Relaxed structures from a DFT study of MoH2Cp adsorbed on Si-terminated hexagonal MoSi2(10-11)

They can include metastable forms and reference structures, such as a clean host or a free molecule. Learned potentials proposed many of the starting structures, and made any amorphous part.

A slab (C5H7Mo19Si42), relaxed in rev-vdW-DF2 with the first 27 atoms held:
73
Lattice="10.3614 0 0 -1.1248 10.3002 0 0 0 22.5" pbc="T T F"
Si 4.466 0.665 6
Si 9.451 2.389 6.018
Si 7.545 4.098 6
Si 2.169 5.822 6.018
Si 0.262 7.532 6
Si 5.248 9.255 6.018
Si 1.502 1.751 6.596
Si 4.58 5.184 6.596
Si 7.659 8.617 6.596
Si 7.383 1.099 7.139
Mo 5.476 2.832 7.148
Si 0.1 4.532 7.139
Mo 8.555 6.265 7.148
Si 3.179 7.965 7.139
Mo 1.273 9.699 7.148
Mo 9.818 0.487 7.717
Mo 2.536 3.92 7.717
Mo 5.614 7.354 7.717
Si 3.408 1.566 8.296
Mo 8.417 3.292 8.287
Si 6.487 4.999 8.296
Mo 1.134 6.726 8.287
Si -0.796 8.433 8.296
Mo 4.213 10.159 8.287
Si 0.491 2.657 8.839
Si 3.57 6.09 8.839
Si 6.649 9.524 8.839
Si 1.392 0.374 9.37
Si 6.357 2.117 9.426
Si 4.467 3.805 9.38
Si 9.447 5.529 9.418
Si 7.555 7.236 9.37
Si 2.162 8.97 9.429
Si 8.75 1.479 10.081
Si 1.5 4.902 10.069
Si 4.572 8.34 10.085
Mo 2.36 2.55 10.461
Mo 5.429 5.99 10.48
Mo 8.476 9.42 10.509
Si 4.255 0.809 10.625
Si 7.362 4.268 10.594
Si 0.091 7.694 10.56
Mo 6.669 0.21 11.156
Mo 9.804 3.617 11.161
Mo 2.518 7.016 11.176
Mo 5.275 3.059 11.628
Mo 8.364 6.453 11.595
Mo 1.044 9.928 11.61
Si 0.293 1.256 11.829
Si 3.417 4.706 11.84
Si 6.534 8.113 11.869
Si 0.406 5.825 12.215
Si 7.718 2.444 12.252
Si 3.385 9.157 12.285
Si 8.607 0.042 12.831
Si 3.208 1.748 12.819
Si 1.457 3.405 12.797
Si 6.268 5.184 12.835
Si -0.887 8.537 12.758
Si 4.567 6.951 12.859
H 6.255 0.511 13.156
Mo 5.397 9.199 13.887
H 3.719 9.752 13.864
H 7.241 7.33 15.401
C 6.529 8.125 15.611
C 6.83 9.518 15.739
H 7.82 9.961 15.687
H 4.595 7.012 15.882
C 5.128 7.958 15.853
C 5.615 10.215 15.997
H 6.627 0.989 16.122
C 4.568 9.246 16.077
H 3.521 9.46 16.277

A slab (C5H7Mo19Si42), relaxed in rev-vdW-DF2 with the first 27 atoms held:
73
Lattice="10.3614 0 0 -1.1248 10.3002 0 0 0 22.5" pbc="T T F"
Si 4.466 0.665 6
Si 9.451 2.389 6.018
Si 7.545 4.098 6
Si 2.169 5.822 6.018
Si 0.262 7.532 6
Si 5.248 9.255 6.018
Si 1.502 1.751 6.596
Si 4.58 5.184 6.596
Si 7.659 8.617 6.596
Si 7.383 1.099 7.139
Mo 5.476 2.832 7.148
Si 0.1 4.532 7.139
Mo 8.555 6.265 7.148
Si 3.179 7.965 7.139
Mo 1.273 9.699 7.148
Mo 9.818 0.487 7.717
Mo 2.536 3.92 7.717
Mo 5.614 7.354 7.717
Si 3.408 1.566 8.296
Mo 8.417 3.292 8.287
Si 6.487 4.999 8.296
Mo 1.134 6.726 8.287
Si -0.796 8.433 8.296
Mo 4.213 10.159 8.287
Si 0.491 2.657 8.839
Si 3.57 6.09 8.839
Si 6.649 9.524 8.839
Si 1.395 0.37 9.373
Si 6.373 2.106 9.432
Si 4.473 3.806 9.374
Si 9.438 5.558 9.423
Si 7.543 7.24 9.382
Si 2.161 8.957 9.418
Si 8.777 1.464 10.087
Si 1.473 4.907 10.07
Si 4.574 8.339 10.075
Si 4.303 0.822 10.54
Mo 2.326 2.55 10.523
Mo 5.439 5.987 10.462
Mo 8.505 9.424 10.477
Si 7.34 4.252 10.618
Si 0.079 7.701 10.6
Mo 9.757 3.624 11.085
Mo 6.726 0.159 11.19
Mo 2.517 7.044 11.17
Mo 5.257 3.065 11.617
Mo 8.346 6.493 11.626
Mo 1.083 9.888 11.596
Si 3.351 4.667 11.842
Si 6.49 8.141 11.834
Si 0.383 1.265 11.888
Si 0.392 5.841 12.241
Si 3.486 9.254 12.223
Si 7.641 2.361 12.304
Si 3.392 1.617 12.732
Si 8.75 0.079 12.834
Si 1.237 3.535 12.82
Si 6.304 5.183 12.819
Si 4.528 6.82 12.799
Si 9.332 8.624 12.828
H 7.971 2.834 13.93
H 9.428 4.019 13.944
Mo 9.67 2.337 13.966
H 1.07 0.194 15.169
C 0.445 1.02 15.5
H 1.895 2.725 15.641
C 0.875 2.36 15.727
H 8.796 0.05 15.794
C 9.407 0.947 15.807
C -0.259 3.127 16.128
C 8.977 2.253 16.185
H -0.261 4.187 16.366
H 7.967 2.537 16.468

A slab (C5H7Mo19Si42), relaxed in rev-vdW-DF2 with the first 27 atoms held:
73
Lattice="10.3614 0 0 -1.1248 10.3002 0 0 0 22.5" pbc="T T F"
Si 4.466 0.665 6
Si 9.451 2.389 6.018
Si 7.545 4.098 6
Si 2.169 5.822 6.018
Si 0.262 7.532 6
Si 5.248 9.255 6.018
Si 1.502 1.751 6.596
Si 4.58 5.184 6.596
Si 7.659 8.617 6.596
Si 7.383 1.099 7.139
Mo 5.476 2.832 7.148
Si 0.1 4.532 7.139
Mo 8.555 6.265 7.148
Si 3.179 7.965 7.139
Mo 1.273 9.699 7.148
Mo 9.818 0.487 7.717
Mo 2.536 3.92 7.717
Mo 5.614 7.354 7.717
Si 3.408 1.566 8.296
Mo 8.417 3.292 8.287
Si 6.487 4.999 8.296
Mo 1.134 6.726 8.287
Si -0.796 8.433 8.296
Mo 4.213 10.159 8.287
Si 0.491 2.657 8.839
Si 3.57 6.09 8.839
Si 6.649 9.524 8.839
Si 1.398 0.368 9.364
Si 6.357 2.103 9.427
Si 4.469 3.808 9.373
Si 9.439 5.559 9.426
Si 7.545 7.239 9.382
Si 2.161 8.96 9.418
Si 8.744 1.481 10.096
Si 1.475 4.915 10.077
Si 4.577 8.33 10.067
Si 4.295 0.824 10.549
Mo 2.31 2.553 10.537
Mo 5.44 5.981 10.461
Mo 8.502 9.433 10.486
Si 7.34 4.231 10.614
Si 0.078 7.701 10.6
Mo 9.768 3.65 11.115
Mo 6.717 0.145 11.172
Mo 2.522 7.052 11.161
Mo 5.253 3.058 11.615
Mo 8.355 6.494 11.627
Mo 1.078 9.889 11.591
Si 0.338 1.267 11.807
Si 3.364 4.68 11.841
Si 6.489 8.133 11.836
Si 3.483 9.252 12.209
Si 7.57 2.286 12.336
Si 0.434 5.866 12.258
Si 3.361 1.646 12.748
Si 6.297 5.179 12.81
Si 4.528 6.825 12.801
Si 9.356 8.605 12.836
Si 8.743 0.064 12.87
Si 1.314 3.536 12.875
H 9.243 3.86 12.954
H 0.557 1.247 13.778
Mo 9.571 2.328 13.862
H 8.555 4.837 15.243
H 6.87 2.719 15.27
C 7.936 2.688 15.483
C 8.823 3.813 15.495
C 8.686 1.533 15.866
C -0.249 3.354 15.893
H 8.296 0.525 15.978
H 0.638 3.97 16.011
C 10.035 1.942 16.1
H 0.491 1.296 16.411

A slab (C5H7Mo19Si42), relaxed in rev-vdW-DF2 with the first 27 atoms held:
73
Lattice="10.3614 0 0 -1.1248 10.3002 0 0 0 22.5" pbc="T T F"
Si 4.466 0.665 6
Si 9.451 2.389 6.018
Si 7.545 4.098 6
Si 2.169 5.822 6.018
Si 0.262 7.532 6
Si 5.248 9.255 6.018
Si 1.502 1.751 6.596
Si 4.58 5.184 6.596
Si 7.659 8.617 6.596
Si 7.383 1.099 7.139
Mo 5.476 2.832 7.148
Si 0.1 4.532 7.139
Mo 8.555 6.265 7.148
Si 3.179 7.965 7.139
Mo 1.273 9.699 7.148
Mo 9.818 0.487 7.717
Mo 2.536 3.92 7.717
Mo 5.614 7.354 7.717
Si 3.408 1.566 8.296
Mo 8.417 3.292 8.287
Si 6.487 4.999 8.296
Mo 1.134 6.726 8.287
Si -0.796 8.433 8.296
Mo 4.213 10.159 8.287
Si 0.491 2.657 8.839
Si 3.57 6.09 8.839
Si 6.649 9.524 8.839
Si 1.384 0.38 9.376
Si 6.385 2.117 9.437
Si 4.474 3.803 9.375
Si 9.415 5.521 9.433
Si 7.534 7.229 9.387
Si 2.161 8.983 9.414
Si 8.781 1.492 10.092
Si 1.446 4.915 10.051
Si 4.562 8.323 10.058
Mo 2.332 2.575 10.502
Mo 5.419 5.967 10.509
Mo 8.506 9.423 10.474
Si 4.279 0.842 10.554
Si 0.073 7.707 10.553
Si 7.332 4.265 10.785
Mo 6.708 0.137 11.131
Mo 2.492 7.083 11.113
Mo 9.802 3.66 11.232
Mo 5.237 3.001 11.621
Mo 8.422 6.498 11.631
Mo 1.053 9.927 11.603
Si 3.303 4.726 11.806
Si 6.481 8.091 11.843
Si 0.275 1.26 11.871
Si 0.487 5.911 12.222
Si 3.439 9.321 12.211
Si 7.61 2.1 12.299
Si 3.22 1.691 12.816
Si 4.43 7.055 12.802
Si -0.926 8.601 12.805
Si 7.654 10.22 12.846
Si 1.514 3.459 12.871
H 9.372 4.021 13.021
Si 5.431 5.026 13.042
H 7.887 5.918 13.324
Mo 7.624 4.112 13.587
H 8.362 1.606 15.176
C 8.081 2.648 15.309
H -0.289 3.691 15.335
C 8.989 3.748 15.427
H 5.838 2.57 15.46
C 6.754 3.154 15.482
C 6.849 4.566 15.715
C 8.232 4.926 15.674
H 8.635 5.929 15.789
H 6.024 5.237 15.937
